Relaxed structures: Cmcm ScSi(010) on Fd-3m LaPt2(110)

6 cells of ScSi(010) on 2 of LaPt2(110), with [100] along [001]; the film is strained by +0.4% and −2.1% in the plane and +0.6% along its normal. The learned potential PET-MAD placed the film on the substrate, for up to three pairs of terminations. DFT then relaxed up to 6 Å on each side of the interface, with the rest of the substrate held and the rest of the film rigid, and the same atoms of each slab alone.

The interface (20 La, 40 Pt, 36 Sc and 36 Si atoms), relaxed in r2SCAN+rVV10:
132
Lattice="0 7.8008 0 -11.032 0 0 0 0 40.32" pbc="T T F"
La -5.515 2.164 6.862
La 0.001 2.164 6.862
La -8.278 7.602 6.873
La -2.762 7.602 6.873
Pt -9.65 4.878 7.375
Pt -6.89 4.871 7.377
Pt -4.135 4.878 7.375
Pt -1.374 4.871 7.377
Pt -8.272 2.642 8.024
Pt -2.756 2.642 8.024
Pt -5.516 7.112 8.026
Pt -0.001 7.112 8.026
Pt -9.644 0.97 9.675
Pt -6.888 0.982 9.673
Pt -4.128 0.97 9.675
Pt -1.372 0.982 9.673
La -11.025 3.845 9.822
La -5.509 3.845 9.822
La -8.269 5.903 9.82
La -2.753 5.903 9.82
Pt -8.271 2.897 11.095
Pt -2.755 2.897 11.095
Pt -11.03 6.853 11.091
Pt -5.514 6.853 11.091
La -8.274 0 12.474
La -2.758 0 12.474
La -5.516 1.95 12.474
La 0 1.95 12.474
Pt -9.653 4.875 12.474
Pt -6.895 4.875 12.474
Pt -4.137 4.875 12.474
Pt -1.379 4.875 12.474
Pt -8.274 2.925 13.853
Pt -2.758 2.925 13.853
Pt -5.516 6.826 13.853
Pt 0 6.826 13.853
Pt -6.905 0.986 15.214
Pt -4.139 0.976 15.2
Pt -1.373 0.962 15.213
La -5.538 3.927 15.183
La -2.743 5.823 15.183
Pt -9.655 0.977 15.251
La -11.009 3.846 15.266
La -8.303 5.907 15.267
Pt -8.286 2.904 16.62
Pt -2.725 2.89 16.555
Pt -11.022 6.847 16.62
Pt -5.55 6.861 16.556
La -5.511 2.099 17.931
Pt -4.138 4.875 17.851
La -2.764 7.652 17.928
Pt -9.654 4.875 18.03
Pt -6.865 4.893 17.981
Pt -1.411 4.858 17.98
La -0.051 2.153 18.249
La -8.226 7.596 18.252
Pt -8.156 2.823 19.346
Pt -2.923 2.801 19.256
Pt -5.351 6.948 19.257
Pt -0.122 6.927 19.346
Sc -6.048 4.779 20.725
Sc -2.24 4.971 20.725
Sc -9.66 4.874 20.774
Sc -2.238 0.924 21.043
Sc -6.051 1.023 21.043
Sc -9.66 0.974 21.068
Si -4.103 2.931 21.434
Si -4.186 6.818 21.438
Si -0.457 2.949 21.535
Si -7.832 6.8 21.537
Si -7.862 2.938 21.677
Si -0.426 6.811 21.676
Si -5.958 2.95 23.105
Si -2.318 2.934 23.11
Si -5.971 6.815 23.112
Si -2.33 6.799 23.105
Si -9.688 2.945 23.164
Si -9.633 6.805 23.165
Sc -7.811 0.977 23.732
Sc -4.144 0.974 23.664
Sc -0.478 0.972 23.732
Sc -7.8 4.882 23.71
Sc -4.144 4.874 23.654
Sc -0.489 4.866 23.709
Sc -9.661 2.924 25.88
Sc -5.983 2.924 25.88
Sc -2.306 2.924 25.88
Sc -9.661 6.825 25.88
Sc -5.983 6.825 25.88
Sc -2.306 6.825 25.88
Si -7.822 0.974 26.479
Si -4.145 0.974 26.479
Si -0.467 0.974 26.479
Si -7.822 4.875 26.479
Si -4.145 4.875 26.479
Si -0.467 4.875 26.479
Si -9.661 0.974 28.069
Si -5.983 0.974 28.069
Si -2.306 0.974 28.069
Si -9.661 4.875 28.069
Si -5.983 4.875 28.069
Si -2.306 4.875 28.069
Sc -7.822 2.924 28.668
Sc -4.145 2.924 28.668
Sc -0.467 2.924 28.668
Sc -7.822 6.825 28.668
Sc -4.145 6.825 28.668
Sc -0.467 6.825 28.668
Sc -9.666 0.974 30.809
Sc -5.989 0.974 30.809
Sc -2.311 0.974 30.809
Sc -9.666 4.875 30.809
Sc -5.989 4.875 30.809
Sc -2.311 4.875 30.809
Si -7.827 2.925 31.425
Si -4.15 2.925 31.425
Si -0.473 2.925 31.425
Si -7.827 6.825 31.425
Si -4.15 6.825 31.425
Si -0.473 6.825 31.425
Si -9.671 2.928 33.008
Si -5.993 2.928 33.008
Si -2.316 2.928 33.008
Si -9.671 6.828 33.008
Si -5.993 6.828 33.008
Si -2.316 6.828 33.008
Sc -7.832 0.978 33.49
Sc -4.155 0.978 33.49
Sc -0.478 0.978 33.49
Sc -7.832 4.878 33.49
Sc -4.155 4.878 33.49
Sc -0.478 4.878 33.49

The strained slab of Cmcm ScSi(010) alone (36 Sc and 36 Si atoms), relaxed in r2SCAN+rVV10:
72
Lattice="0 7.8008 0 -11.032 0 0 0 0 25.6" pbc="T T F"
Sc -9.66 0.973 6.573
Sc -5.982 0.973 6.573
Sc -2.305 0.973 6.573
Sc -9.66 4.873 6.573
Sc -5.982 4.873 6.573
Sc -2.305 4.873 6.573
Si -7.821 2.924 7.001
Si -4.144 2.924 7.001
Si -0.467 2.924 7.001
Si -7.821 6.824 7.001
Si -4.144 6.824 7.001
Si -0.467 6.824 7.001
Si -9.66 2.923 8.641
Si -5.982 2.923 8.641
Si -2.305 2.923 8.641
Si -9.66 6.824 8.641
Si -5.982 6.824 8.641
Si -2.305 6.824 8.641
Sc -7.821 0.973 9.219
Sc -4.144 0.973 9.219
Sc -0.466 0.973 9.219
Sc -7.821 4.874 9.219
Sc -4.144 4.874 9.219
Sc -0.466 4.874 9.219
Sc -9.659 2.923 11.407
Sc -5.981 2.923 11.407
Sc -2.304 2.923 11.407
Sc -9.659 6.823 11.407
Sc -5.981 6.823 11.407
Sc -2.304 6.823 11.407
Si -7.82 0.973 12.006
Si -4.143 0.973 12.006
Si -0.466 0.973 12.006
Si -7.82 4.873 12.006
Si -4.143 4.873 12.006
Si -0.466 4.873 12.006
Si -9.659 0.973 13.596
Si -5.982 0.973 13.596
Si -2.304 0.973 13.596
Si -9.659 4.873 13.596
Si -5.982 4.873 13.596
Si -2.304 4.873 13.596
Sc -7.82 2.923 14.195
Sc -4.143 2.923 14.195
Sc -0.466 2.923 14.195
Sc -7.82 6.823 14.195
Sc -4.143 6.823 14.195
Sc -0.466 6.823 14.195
Sc -9.664 0.973 16.336
Sc -5.987 0.973 16.336
Sc -2.309 0.973 16.336
Sc -9.664 4.873 16.336
Sc -5.987 4.873 16.336
Sc -2.309 4.873 16.336
Si -7.826 2.923 16.952
Si -4.148 2.923 16.952
Si -0.471 2.923 16.952
Si -7.826 6.824 16.952
Si -4.148 6.824 16.952
Si -0.471 6.824 16.952
Si -9.669 2.926 18.534
Si -5.992 2.926 18.534
Si -2.314 2.926 18.534
Si -9.669 6.827 18.534
Si -5.992 6.827 18.534
Si -2.314 6.827 18.534
Sc -7.831 0.977 19.017
Sc -4.153 0.977 19.017
Sc -0.476 0.977 19.017
Sc -7.831 4.877 19.017
Sc -4.153 4.877 19.017
Sc -0.476 4.877 19.017

The interface (20 La, 40 Pt, 36 Sc and 36 Si atoms), relaxed in r2SCAN+rVV10:
132
Lattice="0 7.8008 0 -11.032 0 0 0 0 40.96" pbc="T T F"
Pt -8.27 3.318 6.726
Pt -2.754 3.318 6.726
La -8.275 6.129 7.478
La -2.759 6.129 7.478
La -5.517 3.688 7.568
La -0.001 3.688 7.568
Pt -9.669 0.923 8.133
Pt -6.878 0.925 8.132
Pt -4.153 0.923 8.133
Pt -1.362 0.925 8.132
Pt -11.03 6.496 8.849
Pt -5.514 6.496 8.849
Pt -8.274 2.93 9.309
Pt -2.758 2.93 9.309
Pt -9.657 4.888 10.572
Pt -6.888 4.886 10.572
Pt -4.141 4.888 10.572
Pt -1.373 4.886 10.572
La -8.274 7.682 10.61
La -2.758 7.682 10.61
La -5.518 1.973 10.656
La -0.002 1.973 10.656
Pt -8.274 2.925 11.98
Pt -2.758 2.925 11.98
Pt -5.516 6.826 11.98
Pt 0 6.826 11.98
Pt -9.653 0.975 13.359
Pt -6.895 0.975 13.359
Pt -4.137 0.975 13.359
Pt -1.379 0.975 13.359
La -5.516 3.9 13.359
La 0 3.9 13.359
La -8.274 5.851 13.359
La -2.758 5.851 13.359
Pt -8.252 2.939 14.712
Pt -2.778 2.94 14.712
Pt 0 6.825 14.75
Pt -5.514 6.841 14.774
La 0 1.869 15.979
La -5.515 2.032 16.084
Pt -9.639 4.866 16.084
Pt -1.39 4.867 16.086
La -8.231 7.77 16.102
La -2.799 7.77 16.103
Pt -6.89 4.903 16.159
Pt -4.139 4.902 16.16
Pt -8.248 2.954 17.444
Pt -2.778 2.952 17.443
Pt -11.027 6.729 17.537
Pt -5.513 6.828 17.598
La -11.026 3.705 18.642
Pt -9.669 0.944 18.777
Pt -1.353 0.944 18.779
Pt -6.877 1.029 18.852
Pt -4.144 1.025 18.855
La -8.382 6.146 19.022
La -2.635 6.147 19.022
La -5.506 3.742 19.081
Pt -8.483 3.101 20.118
Pt -2.534 3.101 20.117
Sc -11.014 0.869 21.354
Sc -7.306 0.89 21.533
Sc -3.69 0.888 21.534
Sc -11.012 4.758 21.813
Sc -7.373 4.748 21.924
Sc -3.625 4.749 21.925
Si -5.498 6.708 22.238
Si -9.163 6.752 22.247
Si -1.832 6.751 22.247
Si -9.182 2.789 22.38
Si -5.498 2.814 22.353
Si -1.812 2.79 22.376
Si -11.014 6.754 23.836
Si -11.014 2.8 23.894
Si -7.334 2.804 23.94
Si -3.661 2.804 23.94
Si -7.334 6.75 23.89
Si -3.661 6.75 23.89
Sc -9.175 0.852 24.459
Sc -5.497 0.856 24.473
Sc -1.821 0.853 24.458
Sc -9.194 4.796 24.488
Sc -5.498 4.796 24.513
Sc -1.802 4.796 24.488
Sc -11.014 2.823 26.66
Sc -7.336 2.823 26.66
Sc -3.659 2.823 26.66
Sc -11.014 6.724 26.66
Sc -7.336 6.724 26.66
Sc -3.659 6.724 26.66
Si -9.175 0.873 27.259
Si -5.498 0.873 27.259
Si -1.821 0.873 27.259
Si -9.175 4.773 27.259
Si -5.498 4.773 27.259
Si -1.821 4.773 27.259
Si -11.014 0.873 28.849
Si -7.337 0.873 28.849
Si -3.659 0.873 28.849
Si -11.014 4.774 28.849
Si -7.337 4.774 28.849
Si -3.659 4.774 28.849
Sc -9.175 2.823 29.449
Sc -5.498 2.823 29.449
Sc -1.821 2.823 29.449
Sc -9.175 6.724 29.449
Sc -5.498 6.724 29.449
Sc -1.821 6.724 29.449
Sc -11.019 0.873 31.589
Sc -7.342 0.873 31.589
Sc -3.664 0.873 31.589
Sc -11.019 4.774 31.589
Sc -7.342 4.774 31.589
Sc -3.664 4.774 31.589
Si -9.181 2.824 32.206
Si -5.503 2.824 32.206
Si -1.826 2.824 32.206
Si -9.181 6.724 32.206
Si -5.503 6.724 32.206
Si -1.826 6.724 32.206
Si -11.024 2.827 33.788
Si -7.346 2.827 33.788
Si -3.669 2.827 33.788
Si -11.024 6.727 33.788
Si -7.346 6.727 33.788
Si -3.669 6.727 33.788
Sc -9.185 0.877 34.271
Sc -5.508 0.877 34.271
Sc -1.831 0.877 34.271
Sc -9.185 4.777 34.271
Sc -5.508 4.777 34.271
Sc -1.831 4.777 34.271

The interface (20 La, 40 Pt, 36 Sc and 36 Si atoms), relaxed in r2SCAN+rVV10:
132
Lattice="0 7.8008 0 -11.032 0 0 0 0 40.32" pbc="T T F"
Pt -8.274 3.145 6.812
Pt -2.758 3.145 6.812
Pt -5.521 6.63 6.802
Pt -0.005 6.63 6.802
La -5.519 3.678 7.324
La -0.003 3.678 7.324
La -8.28 6.09 7.317
La -2.764 6.09 7.317
Pt -9.653 0.981 8.097
Pt -6.899 0.978 8.097
Pt -4.138 0.981 8.097
Pt -1.383 0.978 8.097
Pt -8.274 2.953 9.412
Pt -2.758 2.953 9.412
Pt -11.028 6.793 9.402
Pt -5.512 6.793 9.402
La -5.52 2.036 10.659
La -0.004 2.036 10.659
Pt -9.652 4.877 10.737
Pt -6.89 4.875 10.736
Pt -4.136 4.877 10.737
Pt -1.374 4.875 10.736
La -8.276 7.716 10.66
La -2.76 7.716 10.66
Pt -8.274 2.925 12.093
Pt -2.758 2.925 12.093
Pt -5.516 6.826 12.093
Pt 0 6.826 12.093
Pt -9.653 0.975 13.472
Pt -6.895 0.975 13.472
Pt -4.137 0.975 13.472
Pt -1.379 0.975 13.472
La -5.516 3.9 13.472
La 0 3.9 13.472
La -8.274 5.851 13.472
La -2.758 5.851 13.472
Pt -8.302 2.903 14.839
Pt -2.729 2.903 14.839
Pt -5.516 6.821 14.802
Pt 0 6.849 14.851
Pt -6.899 4.857 16.107
Pt -4.133 4.857 16.106
La -8.272 0.096 16.231
La -2.761 0.095 16.232
La -5.516 1.89 16.195
Pt -9.655 4.885 16.171
Pt -1.376 4.885 16.171
La -0.001 1.842 16.284
Pt -5.516 6.782 17.54
Pt -8.242 2.944 17.676
Pt -2.789 2.945 17.675
Pt 0 6.882 17.746
La -8.362 5.854 18.634
La -2.668 5.851 18.634
La -11.03 3.885 18.655
La -5.516 3.984 18.658
Pt -6.854 0.884 19.035
Pt -4.178 0.885 19.035
Pt -9.606 1.1 19.358
Pt -1.426 1.101 19.357
Sc -0.001 6.93 20.827
Sc -7.623 2.884 20.854
Sc -3.413 2.885 20.855
Sc -7.282 6.901 21.134
Sc -3.756 6.901 21.132
Si -5.518 1.121 21.31
Sc -0.003 2.825 21.258
Si -5.519 4.845 21.561
Si -9.243 4.925 21.551
Si -1.793 4.925 21.552
Si -9.221 0.933 21.722
Si -1.815 0.932 21.72
Si -7.315 1.027 23.157
Si -3.721 1.026 23.157
Si -7.358 4.864 23.17
Si -3.679 4.864 23.17
Si -0.002 4.942 23.195
Si -0.003 0.94 23.262
Sc -5.518 2.96 23.715
Sc -5.518 6.826 23.732
Sc -9.199 2.959 23.784
Sc -1.838 2.959 23.784
Sc -9.157 6.821 23.788
Sc -1.879 6.821 23.788
Sc -7.357 0.992 25.943
Sc -3.68 0.992 25.943
Sc -0.002 0.992 25.943
Sc -7.357 4.893 25.943
Sc -3.68 4.893 25.943
Sc -0.002 4.893 25.943
Si -9.196 2.942 26.542
Si -5.518 2.942 26.542
Si -1.841 2.942 26.542
Si -9.196 6.843 26.542
Si -5.518 6.843 26.542
Si -1.841 6.843 26.542
Si -7.357 2.942 28.132
Si -3.68 2.942 28.132
Si -0.002 2.942 28.132
Si -7.357 6.843 28.132
Si -3.68 6.843 28.132
Si -0.002 6.843 28.132
Sc -9.196 0.992 28.731
Sc -5.519 0.992 28.731
Sc -1.841 0.992 28.731
Sc -9.196 4.893 28.731
Sc -5.519 4.893 28.731
Sc -1.841 4.893 28.731
Sc -7.362 2.943 30.872
Sc -3.685 2.943 30.872
Sc -0.008 2.943 30.872
Sc -7.362 6.843 30.872
Sc -3.685 6.843 30.872
Sc -0.008 6.843 30.872
Si -9.201 0.993 31.488
Si -5.524 0.993 31.488
Si -1.847 0.993 31.488
Si -9.201 4.893 31.488
Si -5.524 4.893 31.488
Si -1.847 4.893 31.488
Si -7.367 0.996 33.07
Si -3.69 0.996 33.07
Si -0.013 0.996 33.07
Si -7.367 4.896 33.07
Si -3.69 4.896 33.07
Si -0.013 4.896 33.07
Sc -9.206 2.946 33.553
Sc -5.529 2.946 33.553
Sc -1.851 2.946 33.553
Sc -9.206 6.847 33.553
Sc -5.529 6.847 33.553
Sc -1.851 6.847 33.553
